Computed properties of Y4S4TeSe (C2/m)

Y4S4TeSe was built from Y2S2Se (Immm; itself a constructed crystal) by replacing 50% of the Se by Te in an ordered pattern.

We optimised the atoms and lattice with plane-wave HSE06 in our DFT code, keeping the symmetry. For comparison we relaxed it with r2SCAN (our DFT code) and the machine-learned potential PET-OMat-S.

Computing times, on virtual CPUs of a shared AMD EPYC server
Method | k-points | One run
HSE06 (our DFT code) | 5×4×5 | 76 s on 4 CPUs
r2SCAN (our DFT code) | 5×4×5 | 1.7 min on 1 CPU
r2SCAN+D3(BJ) (our DFT code) | 5×4×5 | 52 s on 1 CPU
r2SCANh+SOC (our DFT code) | 3×3×3 | 3.1 min on 8 CPUs
PET-OMat-S | n/a | under 1 s on 1 CPU
One run is the wall time to compute the 10-atom cell from scratch, at fixed geometry with those k-points, plus any analysis of its bands, orbitals and charges, which differs between methods. Semilocal runs correct the energies, forces and stresses of r2SCANh+SOC (our DFT code) for a coarse k-mesh, and a single run's time leaves them out.

Spin-orbit coupling is left out of the properties listed below, though the crystal holds Te. The formation energy's elemental references include the S8 molecule.

The crystal is monoclinic (C2/m). Its primitive cell in POSCAR format:
Y4S4TeSe
1.0
4.1189 5.349 0
-4.1195 5.3493 0
-2.0595 -2.6745 6.5605
S Te Se Y
4 1 1 4
Direct
0.0462 0.25 0.5923
0.5512 0.75 0.6024
0.4538 0.25 0.4077
0.9488 0.75 0.3976
0.75 0.25 0
0.25 0.75 0
0.6535 0.5053 0.326
0.1725 0.9947 0.326
0.8465 0.9947 0.674
0.3275 0.5053 0.674

At 0 K, HSE06 finds no imaginary vibration at the zone centre, though PBEsol in our DFT code finds a vibration that is very soft or unstable. Its HSE06 energy of mixing from Y2S2Se and Y2S2Te in the Immm structure is +12 meV/atom.

Property | Method and value
Band gap (eV) | HSE06 gives 2.63, r2SCAN gives 2.16
Formation energy (eV/atom) | HSE06 gives −2.212, r2SCAN gives −2.275, PET-OMat-S gives −1.965
Volume per atom (Å³) | HSE06 gives 28.91, r2SCAN gives 29.00, PET-OMat-S gives 29.13
Bulk modulus (GPa) | PET-OMat-S gives 46
Harmonic-mean electron mass (m_e) | r2SCAN gives 0.454
Harmonic-mean hole mass (m_e) | r2SCAN gives 0.77

In HSE06 the gap is indirect. Local-orbital LDA in the program CP2K disagrees on the band gap, giving 1.46 eV.